Relaxed structures: P41212 Ti5Si4(001) on P63/mmc PtSb(10-11)

3 cells of Ti5Si4(001) on 5 of PtSb(10-11), with [100] along [2-1-1-3]; the film is strained by +4.0% and −1.5% in the plane and −0.4% along its normal. The learned potential PET-MAD placed the film on the substrate, for up to three pairs of terminations. DFT then relaxed up to 6 Å on each side of the interface, with the rest of the substrate held and the rest of the film rigid, and the same atoms of each slab alone.

The interface (40 Pt, 40 Sb, 48 Si and 60 Ti atoms), relaxed in r2SCAN+rVV10:
188
Lattice="2.08 6.5919 0 -18.7198 6.5919 0 0 0 35.84" pbc="T T F"
Sb -2.083 1.454 6.577
Sb -16.643 8.046 6.577
Sb -12.483 8.046 6.577
Sb -8.323 8.046 6.577
Sb -4.163 8.046 6.577
Pt -8.324 3.216 7.034
Pt -4.164 3.216 7.034
Pt -0.004 3.216 7.034
Sb -10.404 4.868 7.026
Sb -6.244 4.868 7.026
Sb -2.084 4.868 7.026
Pt -14.563 9.808 7.034
Pt -10.403 9.808 7.034
Sb -16.644 11.46 7.026
Sb -12.484 11.46 7.026
Pt -0.009 0.736 8.307
Pt -14.569 7.328 8.307
Pt -10.409 7.328 8.307
Pt -6.249 7.328 8.307
Pt -2.089 7.328 8.307
Sb -8.319 3.174 9.631
Sb -4.159 3.174 9.631
Sb 0.001 3.174 9.631
Sb -14.559 9.766 9.631
Sb -10.399 9.766 9.631
Pt -10.399 4.977 9.8
Pt -6.239 4.977 9.8
Pt -2.079 4.977 9.8
Pt -16.639 11.569 9.8
Pt -12.479 11.569 9.8
Sb -16.642 6.801 10.037
Sb -12.482 6.801 10.037
Sb -8.322 6.801 10.037
Sb -4.162 6.801 10.037
Sb -0.003 6.801 10.037
Pt -6.24 2.654 11.345
Pt -2.08 2.654 11.345
Pt -16.64 9.246 11.345
Pt -12.48 9.246 11.345
Pt -8.32 9.246 11.345
Sb -6.197 5.145 12.549
Sb -14.524 5.182 12.515
Sb -16.651 11.758 12.523
Sb -10.453 5.098 12.603
Sb -2.054 5.158 12.593
Pt -8.362 6.802 12.755
Pt -16.717 6.926 12.874
Pt -12.457 6.881 12.857
Pt -4.14 6.931 12.879
Sb -6.311 8.639 13.009
Sb -0.023 2.139 13.13
Sb -4.109 2.201 13.101
Sb -10.377 8.704 13.137
Pt -0.009 7.06 13.236
Sb -14.543 8.647 13.162
Pt 0.075 4.513 14.2
Pt -14.309 11.09 14.247
Pt -4.082 4.501 14.399
Pt -9.223 3.912 14.706
Pt -10.005 10.353 15.223
Sb -6.703 3.595 15.39
Sb -8.431 6.511 15.359
Sb -12.456 6.424 15.459
Sb -3.987 7.026 15.604
Sb -16.846 7.227 15.577
Sb -16.477 11.018 15.832
Sb -1.905 0.933 16.002
Pt -14.77 8.824 15.956
Sb -1.782 4.591 16.118
Sb -12.479 10.072 16.253
Pt 0.271 2.667 16.539
Pt -3.656 2.773 16.736
Pt -10.613 7.937 16.706
Pt -14.759 6.112 16.838
Pt -6.383 7.38 16.866
Sb -8.176 9.196 16.884
Pt -5.232 4.932 17.014
Pt -10.095 5.28 16.974
Ti -6.215 2.298 17.832
Ti -18.673 6.642 17.76
Ti -12.513 4.679 17.892
Pt -2.845 6.116 18.141
Pt -15.309 10.654 18.234
Si 0.919 4.326 18.419
Ti -7.667 5.32 18.416
Ti -13.685 7.776 18.385
Ti -1.517 2.903 18.506
Si -11.313 8.977 18.713
Si -3.837 1.667 18.838
Si -16.266 6.316 18.775
Si -5.17 6.578 18.773
Si -10.034 4.131 19.099
Ti -17.036 8.628 19.229
Ti -0.33 6.287 19.348
Ti -10.783 6.541 19.272
Ti -4.567 4.051 19.388
Ti -6.657 8.57 19.388
Ti -12.843 10.868 19.358
Si -0.505 1.197 20.097
Si -6.855 3.488 20.114
Si -2.249 4.8 20.114
Si -13.053 5.824 20.116
Si -8.491 7.076 20.117
Si -14.715 9.306 20.136
Ti -3.543 7.596 20.598
Ti -9.764 9.798 20.622
Ti -15.954 11.925 20.589
Ti 0.02 3.828 20.85
Ti -6.248 6.049 20.945
Ti -12.443 8.343 20.908
Ti -2.673 2.35 21.265
Ti -15.168 6.883 21.283
Ti -8.904 4.704 21.375
Si -3.982 5.095 21.706
Si -10.215 7.296 21.711
Si -16.47 9.469 21.685
Si 0.629 6.385 21.811
Si -11.874 10.878 21.84
Si -5.647 8.646 21.859
Ti -1.635 5.681 22.426
Ti -14.123 10.097 22.449
Ti -5.796 3.547 22.475
Ti -12.034 5.76 22.483
Ti -18.276 7.926 22.48
Ti -7.885 7.876 22.453
Si -2.336 8.112 22.999
Si -8.584 10.315 23.004
Si -14.809 12.514 22.998
Si -1.05 3.305 23.154
Si -7.281 5.517 23.208
Si -13.526 7.72 23.174
Ti 1.425 4.613 23.561
Ti -4.815 6.81 23.561
Ti -11.055 9.007 23.561
Ti -3.449 3.965 23.96
Ti -9.689 6.162 23.96
Ti -15.929 8.359 23.96
Ti -2.086 1.109 24.349
Ti -8.326 3.306 24.349
Ti -14.566 5.503 24.349
Si -2.483 6.383 24.702
Si -8.723 8.58 24.702
Si -14.963 10.778 24.702
Si 0.361 2.385 24.917
Si -5.879 4.582 24.917
Si -12.119 6.779 24.917
Ti -5.164 2.234 25.399
Ti -11.404 4.431 25.399
Ti -17.644 6.628 25.399
Ti -1.036 4.449 25.465
Ti -7.276 6.647 25.465
Ti -13.515 8.844 25.465
Si 0.845 5.917 26.058
Si -5.395 8.114 26.058
Si -11.635 10.312 26.058
Si -2.889 2.821 26.209
Si -9.129 5.018 26.209
Si -15.369 7.215 26.209
Ti -4.11 5.549 26.526
Ti -10.35 7.746 26.526
Ti -16.59 9.944 26.526
Ti -1.435 6.92 26.951
Ti -7.675 9.117 26.951
Ti -13.915 11.315 26.951
Ti -0.802 1.733 27.46
Ti -7.042 3.931 27.46
Ti -13.282 6.128 27.46
Si -3.719 8.008 27.743
Si -9.959 10.206 27.743
Si -16.199 12.403 27.743
Si -2.012 4.345 27.815
Si -8.252 6.542 27.815
Si -14.492 8.74 27.815
Ti -3.928 2.826 28.545
Ti -10.168 5.024 28.545
Ti 0.234 5.107 28.49
Ti -16.408 7.221 28.545
Ti -6.006 7.305 28.49
Ti -12.246 9.502 28.49
Si -5.158 4.98 28.953
Si -11.398 7.178 28.953
Si -17.638 9.375 28.953
Ti -2.907 6.179 29.249
Ti -9.147 8.377 29.249
Ti -15.387 10.574 29.249
Si -0.586 7.368 29.34
Si -6.826 9.566 29.34
Si -13.066 11.763 29.34

The strained slab of P41212 Ti5Si4(001) alone (48 Si and 60 Ti atoms), relaxed in r2SCAN+rVV10:
108
Lattice="2.08 6.5919 0 -18.7198 6.5919 0 0 0 25.6" pbc="T T F"
Ti -0.015 0.071 7.13
Ti -6.255 2.269 7.13
Ti -12.495 4.466 7.13
Si 0.887 4.446 7.581
Si -5.353 6.643 7.581
Si -11.593 8.84 7.581
Ti -1.4 2.988 7.751
Ti -7.64 5.185 7.751
Ti -13.879 7.382 7.751
Si -3.796 1.946 7.897
Si -10.036 4.143 7.897
Si -16.276 6.341 7.897
Ti -4.632 4.308 8.403
Ti -10.871 6.505 8.402
Ti -17.111 8.703 8.402
Ti -0.445 6.449 8.535
Ti -6.685 8.647 8.535
Ti -12.925 10.844 8.536
Si -2.285 4.883 9.173
Si -8.525 7.08 9.173
Si -14.765 9.277 9.173
Si -0.546 1.244 9.296
Si -6.786 3.442 9.296
Si -13.026 5.639 9.296
Ti -3.543 7.523 9.547
Ti -9.783 9.72 9.547
Ti -16.023 11.918 9.547
Ti -0.014 3.863 10.012
Ti -6.255 6.061 10.012
Ti -12.494 8.258 10.012
Ti -2.665 2.449 10.442
Ti -8.905 4.646 10.442
Ti -15.145 6.844 10.442
Si -4 5.072 10.79
Si -10.24 7.269 10.79
Si -16.48 9.466 10.79
Si 0.613 6.404 10.969
Si -5.627 8.601 10.969
Si -11.867 10.798 10.969
Ti -1.652 5.658 11.532
Ti -7.892 7.855 11.532
Ti -14.132 10.053 11.532
Ti -5.793 3.522 11.621
Ti -12.032 5.719 11.621
Ti -18.272 7.916 11.621
Si -2.345 8.08 12.089
Si -8.585 10.277 12.089
Si -14.825 12.474 12.089
Si -1.045 3.297 12.291
Si -7.285 5.494 12.291
Si -13.525 7.692 12.291
Ti 1.419 4.583 12.666
Ti -4.821 6.78 12.666
Ti -11.06 8.978 12.666
Ti -3.455 3.935 13.064
Ti -9.695 6.132 13.064
Ti -15.935 8.33 13.064
Ti -2.092 1.079 13.453
Ti -8.332 3.276 13.453
Ti -14.572 5.474 13.453
Si -2.489 6.354 13.806
Si -8.729 8.551 13.806
Si -14.969 10.748 13.806
Si 0.355 2.355 14.021
Si -5.885 4.553 14.021
Si -12.125 6.75 14.021
Ti -5.17 2.204 14.503
Ti -11.41 4.401 14.503
Ti -17.65 6.599 14.503
Ti -1.041 4.42 14.569
Ti -7.281 6.617 14.569
Ti -13.521 8.814 14.569
Si 0.839 5.887 15.163
Si -5.401 8.085 15.163
Si -11.641 10.282 15.163
Si -2.894 2.791 15.314
Si -9.134 4.988 15.314
Si -15.374 7.186 15.314
Ti -4.116 5.52 15.63
Ti -10.356 7.717 15.63
Ti -16.595 9.914 15.63
Ti -1.441 6.891 16.055
Ti -7.681 9.088 16.055
Ti -13.921 11.285 16.055
Ti -0.807 1.704 16.564
Ti -7.047 3.901 16.564
Ti -13.287 6.098 16.564
Si -3.724 7.979 16.847
Si -9.964 10.176 16.847
Si -16.204 12.373 16.847
Si -2.018 4.316 16.92
Si -8.258 6.513 16.92
Si -14.498 8.71 16.92
Ti -3.934 2.797 17.649
Ti -10.174 4.994 17.649
Ti 0.228 5.078 17.594
Ti -16.414 7.191 17.649
Ti -6.012 7.275 17.594
Ti -12.252 9.472 17.594
Si -5.164 4.951 18.057
Si -11.403 7.148 18.057
Si -17.643 9.345 18.057
Ti -2.913 6.15 18.353
Si -0.592 7.339 18.444
Ti -9.153 8.347 18.353
Si -6.832 9.536 18.444
Ti -15.393 10.544 18.353
Si -13.072 11.733 18.444

The interface (40 Pt, 40 Sb, 48 Si and 60 Ti atoms), relaxed in r2SCAN+rVV10:
188
Lattice="2.08 6.5919 0 -18.7198 6.5919 0 0 0 36" pbc="T T F"
Sb -2.083 1.454 6.519
Sb -16.643 8.046 6.519
Sb -12.483 8.046 6.519
Sb -8.323 8.046 6.519
Sb -4.163 8.046 6.519
Pt -8.324 3.216 6.975
Pt -4.164 3.216 6.975
Pt -0.004 3.216 6.975
Sb -10.404 4.868 6.968
Sb -6.244 4.868 6.968
Sb -2.084 4.868 6.968
Pt -14.563 9.808 6.975
Pt -10.403 9.808 6.975
Sb -16.644 11.46 6.968
Sb -12.484 11.46 6.968
Pt -0.009 0.736 8.248
Pt -14.569 7.328 8.248
Pt -10.409 7.328 8.248
Pt -6.249 7.328 8.248
Pt -2.089 7.328 8.248
Sb -8.319 3.174 9.572
Sb -4.159 3.174 9.572
Sb 0.001 3.174 9.572
Sb -14.559 9.766 9.572
Sb -10.399 9.766 9.572
Pt -10.399 4.977 9.741
Pt -6.239 4.977 9.741
Pt -2.079 4.977 9.741
Pt -16.639 11.569 9.741
Pt -12.479 11.569 9.741
Sb -16.642 6.801 9.979
Sb -12.482 6.801 9.979
Sb -8.322 6.801 9.979
Sb -4.162 6.801 9.979
Sb -0.003 6.801 9.979
Pt -6.24 2.654 11.286
Pt -2.08 2.654 11.286
Pt -16.64 9.246 11.286
Pt -12.48 9.246 11.286
Pt -8.32 9.246 11.286
Sb -6.232 5.131 12.517
Sb -14.549 5.157 12.457
Sb -10.389 5.151 12.541
Sb -2.085 5.045 12.591
Pt -0.041 6.822 12.585
Sb -16.694 11.635 12.613
Pt -16.689 6.91 12.819
Pt -8.316 6.918 12.775
Pt -4.199 6.927 12.799
Pt -12.47 6.985 12.87
Sb -4.183 2.165 13.026
Sb -10.365 8.725 13.001
Sb -6.243 8.752 13.025
Sb 0.029 2.228 13.069
Sb -14.607 8.631 13.112
Pt -14.486 11.064 14.13
Pt -12.46 4.618 14.237
Pt -4.112 4.538 14.286
Pt -8.252 4.652 14.328
Pt -0.032 4.594 14.403
Sb -0.142 7.246 15.14
Sb -4.199 6.997 15.538
Sb -16.82 6.783 15.594
Pt -10.317 8.729 15.697
Pt -6.229 8.849 15.738
Sb -12.458 10.328 15.694
Pt -0.047 2.143 15.832
Sb -12.536 7.013 15.793
Sb -8.219 6.986 15.812
Pt -14.672 8.761 15.872
Pt -4.373 2.156 16.038
Sb -6.144 4.222 15.964
Sb -10.465 4.182 16.068
Pt -1.952 5.872 16.542
Pt 1.652 6.006 16.68
Sb -2.196 3.343 16.992
Sb -16.792 9.955 17.138
Pt -10.298 6.816 17.636
Pt -5.793 6.484 17.652
Pt -15.055 6.781 17.66
Si -0.311 6.624 18.043
Si -6.784 8.943 18.001
Si -12.979 11.005 18.038
Ti -9.322 9.371 18.402
Ti -0.187 1.495 18.488
Ti -2.929 7.405 18.514
Ti -6.475 3.609 18.562
Ti -12.738 5.886 18.588
Ti -15.402 11.922 18.589
Ti -7.981 6.759 19.215
Ti -14.097 8.932 19.187
Si -4.063 3.12 19.334
Ti -1.546 4.645 19.319
Si -10.328 5.179 19.376
Si -16.523 7.552 19.416
Si -5.362 7.885 19.668
Si -11.582 10.081 19.663
Si 0.896 5.69 19.797
Ti -4.695 5.465 20.019
Ti -10.91 7.687 20.097
Ti -17.107 9.926 20.09
Ti -2.621 1.203 20.227
Ti -8.861 3.324 20.275
Ti -15.042 5.603 20.328
Si -0.728 2.702 20.793
Si -7.004 4.877 20.8
Si -13.218 7.13 20.835
Si -2.506 6.346 20.907
Si -8.733 8.491 20.938
Si -14.906 10.709 20.921
Ti -5.754 2.297 21.315
Ti -11.995 4.542 21.327
Ti -18.189 6.729 21.327
Ti -3.021 3.724 21.666
Ti -9.279 5.898 21.678
Ti -15.483 8.144 21.682
Ti -0.35 5.14 22.115
Ti -6.591 7.309 22.074
Ti -12.812 9.542 22.105
Si -5.287 4.716 22.458
Si -11.523 6.918 22.488
Si -17.763 9.125 22.471
Si -1.583 7.787 22.641
Si -7.834 9.97 22.651
Si -14.056 12.172 22.674
Ti -1.385 1.931 23.194
Ti -7.633 4.124 23.19
Ti -13.866 6.326 23.208
Ti -15.964 10.666 23.247
Ti -3.488 6.269 23.255
Ti -9.733 8.467 23.266
Si 1.383 6.107 23.778
Si -4.857 8.304 23.778
Si -11.097 10.501 23.778
Si -1.984 4.295 23.965
Si -8.223 6.492 23.965
Si -14.463 8.69 23.965
Ti -4.467 3.017 24.335
Ti -10.707 5.215 24.335
Ti -16.946 7.412 24.335
Ti 0.407 3.658 24.729
Ti -5.833 5.855 24.729
Ti -12.073 8.052 24.729
Ti -0.952 6.529 25.132
Ti -7.192 8.726 25.132
Ti -13.432 10.923 25.132
Si -0.579 1.239 25.493
Si -6.819 3.436 25.493
Si -13.059 5.634 25.493
Si -3.393 5.258 25.654
Si -9.633 7.455 25.654
Si -15.873 9.652 25.654
Ti -4.113 7.61 26.188
Ti -10.353 9.807 26.188
Ti -16.593 12.004 26.188
Ti -1.986 3.191 26.274
Ti -8.226 5.388 26.274
Ti -14.466 7.585 26.274
Si -3.879 1.724 26.843
Si -10.119 3.921 26.843
Si -16.359 6.119 26.843
Si -0.151 4.806 27.005
Si -6.391 7.003 27.005
Si -12.631 9.2 27.005
Ti -5.135 4.276 27.236
Ti -11.375 6.473 27.236
Ti -17.615 8.67 27.236
Ti -1.65 0.695 27.795
Ti -7.89 2.892 27.795
Ti -14.129 5.09 27.795
Ti -2.292 5.935 28.032
Ti -8.531 8.132 28.032
Ti -14.771 10.329 28.032
Si -3.477 8.546 28.575
Si -9.717 10.743 28.575
Si -15.957 12.94 28.575
Si -0.876 3.176 28.673
Si -7.116 5.373 28.673
Si -13.356 7.57 28.673
Ti -3.225 2.651 29.173
Ti -9.466 4.848 29.173
Ti 0.978 4.806 29.249
Ti -15.705 7.046 29.173
Ti -5.262 7.003 29.249
Ti -11.502 9.201 29.249
Si -4.091 4.9 29.555
Si -10.331 7.097 29.555
Si -16.571 9.294 29.555

The strained slab of P41212 Ti5Si4(001) alone (48 Si and 60 Ti atoms), relaxed in r2SCAN+rVV10:
108
Lattice="2.08 6.5919 0 -18.7198 6.5919 0 0 0 25.6" pbc="T T F"
Si -0.386 6.669 6.983
Si -6.626 8.867 6.983
Si -12.866 11.064 6.983
Ti -0.262 1.281 7.674
Ti -6.502 3.478 7.674
Ti -12.742 5.675 7.674
Ti -2.902 7.387 7.719
Ti -9.142 9.584 7.719
Ti -15.381 11.781 7.719
Si -4.057 3.116 8.346
Si -10.297 5.314 8.346
Si -16.537 7.511 8.346
Ti -1.577 4.667 8.419
Ti -7.817 6.864 8.419
Ti -14.057 9.061 8.419
Si 0.896 5.639 8.683
Si -5.343 7.837 8.683
Si -11.584 10.034 8.683
Ti -4.633 5.472 9.173
Ti -10.873 7.669 9.173
Ti -17.113 9.867 9.173
Ti -2.617 1.162 9.337
Ti -8.856 3.36 9.337
Ti -15.096 5.557 9.337
Si -0.734 2.668 9.835
Si -6.974 4.865 9.835
Si -13.214 7.062 9.835
Si -2.483 6.324 10.03
Si -8.723 8.521 10.03
Si -14.962 10.718 10.03
Ti -5.764 2.305 10.38
Ti -12.004 4.502 10.38
Ti -18.244 6.699 10.38
Ti -3.009 3.722 10.725
Ti -9.249 5.92 10.725
Ti -15.489 8.117 10.725
Ti -0.33 5.117 11.153
Ti -6.57 7.314 11.153
Ti -12.81 9.511 11.153
Si -5.282 4.707 11.532
Si -11.522 6.904 11.532
Si -17.762 9.101 11.532
Si -1.58 7.772 11.733
Si -7.82 9.97 11.733
Si -14.06 12.167 11.734
Ti -1.387 1.92 12.262
Ti -7.627 4.117 12.262
Ti -13.866 6.315 12.262
Ti -3.495 6.26 12.334
Ti -9.735 8.457 12.335
Ti -15.975 10.655 12.335
Si 1.381 6.096 12.843
Si -4.859 8.293 12.843
Si -11.099 10.491 12.843
Si -1.986 4.284 13.03
Si -8.226 6.482 13.03
Si -14.466 8.679 13.03
Ti -4.469 3.007 13.401
Ti -10.709 5.204 13.401
Ti -16.949 7.401 13.401
Ti 0.404 3.647 13.794
Ti -5.836 5.844 13.794
Ti -12.076 8.042 13.794
Ti -0.955 6.518 14.197
Ti -7.194 8.715 14.197
Ti -13.434 10.912 14.197
Si -0.582 1.228 14.559
Si -6.822 3.426 14.559
Si -13.062 5.623 14.559
Si -3.396 5.247 14.719
Si -9.636 7.444 14.719
Si -15.876 9.642 14.719
Ti -1.989 3.18 15.339
Ti -8.229 5.377 15.339
Ti -14.469 7.574 15.339
Ti -4.116 7.599 15.253
Ti -10.356 9.796 15.253
Ti -16.596 11.994 15.253
Si -3.882 1.713 15.908
Si -10.122 3.91 15.908
Si -16.362 6.108 15.908
Si -0.154 4.795 16.07
Si -6.394 6.992 16.07
Si -12.634 9.189 16.07
Ti -5.138 4.265 16.302
Ti -11.377 6.462 16.302
Ti -17.617 8.659 16.302
Ti -1.652 0.684 16.86
Ti -7.892 2.881 16.86
Ti -14.132 5.079 16.86
Ti -2.294 5.924 17.097
Ti -8.534 8.121 17.097
Ti -14.774 10.319 17.097
Si -3.48 8.535 17.64
Si -9.72 10.732 17.64
Si -15.959 12.93 17.64
Si -0.879 3.165 17.738
Si -7.118 5.362 17.738
Si -13.358 7.56 17.738
Ti -3.228 2.64 18.238
Ti -9.468 4.838 18.238
Ti -15.708 7.035 18.238
Ti 0.975 4.795 18.314
Ti -5.265 6.993 18.314
Ti -11.505 9.19 18.314
Si -4.094 4.889 18.62
Si -10.333 7.086 18.62
Si -16.573 9.284 18.62

The interface (40 Pt, 40 Sb, 48 Si and 60 Ti atoms), relaxed in r2SCAN+rVV10:
188
Lattice="2.08 6.5919 0 -18.7198 6.5919 0 0 0 38.4" pbc="T T F"
Sb -2.083 1.454 7.682
Sb -16.643 8.046 7.682
Sb -12.483 8.046 7.682
Sb -8.323 8.046 7.682
Sb -4.163 8.046 7.682
Pt -8.324 3.216 8.139
Pt -4.164 3.216 8.139
Pt -0.004 3.216 8.139
Sb -10.404 4.868 8.131
Sb -6.244 4.868 8.131
Sb -2.084 4.868 8.131
Pt -14.563 9.808 8.139
Pt -10.403 9.808 8.139
Sb -16.644 11.46 8.131
Sb -12.484 11.46 8.131
Pt -0.009 0.736 9.412
Pt -14.569 7.328 9.412
Pt -10.409 7.328 9.412
Pt -6.249 7.328 9.412
Pt -2.089 7.328 9.412
Sb -8.319 3.174 10.736
Sb -4.159 3.174 10.736
Sb 0.001 3.174 10.736
Sb -14.559 9.766 10.736
Sb -10.399 9.766 10.736
Pt -10.399 4.977 10.905
Pt -6.239 4.977 10.905
Pt -2.079 4.977 10.905
Pt -16.639 11.569 10.905
Pt -12.479 11.569 10.905
Sb -16.642 6.801 11.142
Sb -12.482 6.801 11.142
Sb -8.322 6.801 11.142
Sb -4.162 6.801 11.142
Sb -0.003 6.801 11.142
Pt -6.24 2.654 12.45
Pt -2.08 2.654 12.45
Pt -16.64 9.246 12.45
Pt -12.48 9.246 12.45
Pt -8.32 9.246 12.45
Sb -16.708 11.797 13.618
Sb -10.351 5.104 13.72
Sb -6.127 5.124 13.746
Sb -2.121 5.176 13.7
Sb -12.44 11.699 13.664
Pt -8.237 6.897 13.886
Pt -16.732 6.964 13.919
Pt -0.106 7.021 14.003
Sb -10.395 8.637 14.041
Pt -12.485 6.868 14.111
Pt -4.149 6.982 14.114
Sb -14.531 8.66 14.136
Sb -0.033 2.181 14.211
Sb -4.187 2.275 14.271
Sb -6.229 8.745 14.293
Pt -14.502 11.092 15.267
Pt -8.172 4.602 15.41
Pt -0.026 4.682 15.438
Pt -10.324 10.947 15.364
Pt -3.941 4.597 15.629
Sb -16.806 6.911 16.605
Pt -10.934 8.477 16.634
Sb -8.383 7.043 16.684
Sb -0.29 7.372 16.726
Sb -16.578 10.515 16.785
Pt -0.1 2.263 16.935
Sb -12.663 6.496 16.901
Sb -4.079 7.146 16.882
Pt -6.767 9.159 17.116
Sb -13.124 9.902 17.271
Pt -4.433 2.65 17.511
Sb -1.928 4.261 17.476
Sb -6.612 4.14 17.568
Sb -9.097 10.248 17.632
Pt 1.829 6.23 17.915
Pt -15.32 8.585 17.999
Pt -10.309 6.252 18.243
Pt -6.189 6.803 18.559
Pt -2.005 6.866 18.911
Ti -4.383 5.112 19.181
Pt -13.943 6.53 19.19
Ti -11.065 8.526 19.294
Si -6.377 9.024 19.463
Ti -17.234 10.158 19.473
Si 0.148 5.986 19.57
Si -12.317 10.812 19.581
Si -3.448 2.794 19.771
Si -16.048 7.628 20.047
Ti -5.891 2.264 20.096
Si -9.646 5.126 20.113
Ti -12.046 4.617 20.264
Ti -18.28 6.683 20.325
Ti -7.96 6.845 20.347
Ti -14.065 9.125 20.346
Ti -1.646 4.41 20.373
Si -6.426 4.767 20.863
Si -0.209 2.488 21.004
Si -3.132 6.49 21.027
Si -12.567 7.14 21.023
Si -9.285 8.859 21.085
Si -15.518 11.017 21.133
Ti -2.691 1.189 21.524
Ti -15.234 5.728 21.588
Ti -8.957 3.438 21.666
Ti -5.524 7.188 21.69
Ti -11.711 9.523 21.845
Ti 0.743 4.977 21.86
Ti -4.146 4.305 22.208
Ti -10.349 6.628 22.295
Ti -16.592 8.821 22.355
Si -6.561 2.994 22.55
Si -12.83 5.281 22.621
Si -0.368 0.791 22.66
Si -1.691 5.573 22.766
Si -7.906 7.811 22.821
Si -14.151 10.046 22.844
Ti -0.96 3.237 23.329
Ti -7.165 5.434 23.267
Ti -3.086 7.646 23.328
Ti -13.437 7.699 23.339
Ti -9.322 9.891 23.415
Ti -15.564 12.079 23.433
Si -3.278 2.527 23.931
Si -15.747 6.959 23.948
Si -9.5 4.779 23.954
Si -4.925 6.11 24.076
Si -11.164 8.328 24.127
Si -17.424 10.513 24.143
Ti 0.032 6.552 24.468
Ti -6.158 8.765 24.463
Ti -12.416 10.976 24.488
Ti -5.55 3.585 24.879
Ti -11.79 5.782 24.879
Ti -18.03 7.98 24.879
Ti -2.823 4.962 25.261
Ti -9.063 7.159 25.261
Ti -15.303 9.356 25.261
Si -1.573 2.388 25.641
Si -7.813 4.585 25.641
Si -14.053 6.782 25.641
Si -4.084 7.614 25.828
Si -10.324 9.812 25.828
Si -16.564 12.009 25.828
Ti -3.906 1.775 26.34
Ti -10.146 3.973 26.34
Ti -16.386 6.17 26.34
Ti 0.246 3.901 26.435
Ti -5.994 6.098 26.435
Ti -12.233 8.295 26.435
Si -1.125 5.935 26.939
Si -7.365 8.132 26.939
Si -13.605 10.329 26.939
Si -4.471 4.129 27.141
Si -10.711 6.326 27.141
Si -16.951 8.523 27.141
Ti -0.736 0.692 27.481
Ti -6.976 2.889 27.481
Ti -13.216 5.087 27.481
Ti -2.085 3.498 27.919
Ti -8.325 5.695 27.919
Ti -14.564 7.892 27.919
Ti -3.441 6.368 28.368
Ti -9.681 8.565 28.368
Ti -15.92 10.762 28.368
Si -1.055 7.659 28.63
Si -7.295 9.856 28.63
Si -13.535 12.053 28.63
Si 0.336 2.887 28.798
Si -5.904 5.084 28.798
Si -12.143 7.281 28.798
Ti -0.303 5.3 29.337
Ti -6.543 7.497 29.337
Ti -12.783 9.694 29.337
Ti -4.394 3.073 29.479
Ti -10.634 5.27 29.479
Ti -16.874 7.468 29.479
Si 1.923 6.137 30.029
Si -4.317 8.335 30.029
Si -10.557 10.532 30.029
Ti -1.464 1.886 30.232
Ti -7.704 4.083 30.232
Ti -13.944 6.28 30.232
Si -2.481 4.519 30.335
Si -8.721 6.717 30.335
Si -14.96 8.914 30.335
Ti -2.15 7.049 30.786
Ti -8.39 9.247 30.786
Ti -14.63 11.444 30.786

The strained slab of P41212 Ti5Si4(001) alone (48 Si and 60 Ti atoms), relaxed in r2SCAN+rVV10:
108
Lattice="2.08 6.5919 0 -18.7198 6.5919 0 0 0 25.6" pbc="T T F"
Si 0.387 5.847 7.039
Si -5.852 8.043 7.038
Si -12.093 10.242 7.039
Ti -4.693 5.688 7.214
Ti -10.933 7.886 7.214
Ti -17.173 10.083 7.214
Si -3.602 3.34 7.53
Si -9.842 5.538 7.53
Si -16.082 7.735 7.53
Ti -5.8 2.325 7.971
Ti -12.04 4.523 7.971
Ti -1.554 4.619 8.034
Ti -18.28 6.72 7.971
Ti -7.794 6.816 8.034
Ti -14.034 9.014 8.034
Si -0.249 2.552 8.646
Si -6.489 4.75 8.645
Si -12.729 6.947 8.646
Si -2.964 6.628 8.748
Si -9.204 8.826 8.748
Si -15.444 11.023 8.748
Ti -2.669 1.265 9
Ti -8.909 3.463 9.001
Ti -15.148 5.659 8.999
Ti 0.795 4.988 9.531
Ti -5.445 7.186 9.531
Ti -11.685 9.383 9.531
Ti -4.114 4.452 10.019
Ti -10.354 6.649 10.019
Ti -16.594 8.846 10.019
Si -0.375 0.822 10.29
Si -6.615 3.019 10.29
Si -12.855 5.216 10.29
Si -1.62 5.657 10.454
Si -7.86 7.854 10.454
Si -14.1 10.051 10.454
Ti -0.95 3.293 11.005
Ti -7.19 5.49 11.005
Ti -13.43 7.688 11.005
Ti -3.071 7.695 11.079
Ti -9.311 9.892 11.079
Ti -15.55 12.089 11.079
Si -3.251 2.56 11.587
Si -9.49 4.758 11.587
Si -15.73 6.955 11.587
Si -4.923 6.132 11.815
Si -11.163 8.33 11.815
Si -17.403 10.527 11.815
Ti 0.066 6.57 12.164
Ti -6.173 8.768 12.164
Ti -12.413 10.965 12.164
Ti -5.543 3.597 12.557
Ti -11.783 5.794 12.557
Ti -18.023 7.991 12.557
Ti -2.816 4.973 12.939
Ti -9.056 7.171 12.939
Ti -15.296 9.368 12.939
Si -1.566 2.399 13.319
Si -7.806 4.596 13.319
Si -14.046 6.794 13.319
Si -4.077 7.626 13.506
Si -10.317 9.823 13.506
Si -16.557 12.02 13.506
Ti -3.899 1.787 14.018
Ti -10.139 3.984 14.018
Ti -16.378 6.182 14.018
Ti 0.254 3.912 14.113
Ti -5.986 6.109 14.113
Ti -12.226 8.307 14.113
Si -1.118 5.946 14.617
Si -7.358 8.143 14.617
Si -13.598 10.341 14.617
Si -4.464 4.14 14.819
Si -10.704 6.338 14.819
Si -16.944 8.535 14.819
Ti -0.729 0.704 15.159
Ti -6.969 2.901 15.159
Ti -13.209 5.098 15.159
Ti -2.077 3.509 15.597
Ti -8.317 5.707 15.597
Ti -14.557 7.904 15.597
Ti -3.433 6.379 16.046
Ti -9.673 8.576 16.046
Ti -15.913 10.774 16.046
Si -1.048 7.67 16.308
Si -7.288 9.867 16.308
Si -13.528 12.065 16.308
Si 0.344 2.898 16.476
Si -5.896 5.096 16.476
Si -12.136 7.293 16.476
Ti -0.296 5.311 17.015
Ti -6.536 7.508 17.015
Ti -12.776 9.706 17.015
Ti -4.387 3.084 17.157
Ti -10.627 5.282 17.157
Ti -16.867 7.479 17.157
Si 1.93 6.149 17.707
Si -4.31 8.346 17.707
Si -10.55 10.543 17.707
Ti -1.457 1.897 17.91
Ti -7.697 4.095 17.91
Ti -13.937 6.292 17.91
Si -2.474 4.531 18.013
Si -8.713 6.728 18.013
Si -14.953 8.926 18.013
Ti -2.143 7.061 18.464
Ti -8.383 9.258 18.464
Ti -14.623 11.456 18.464
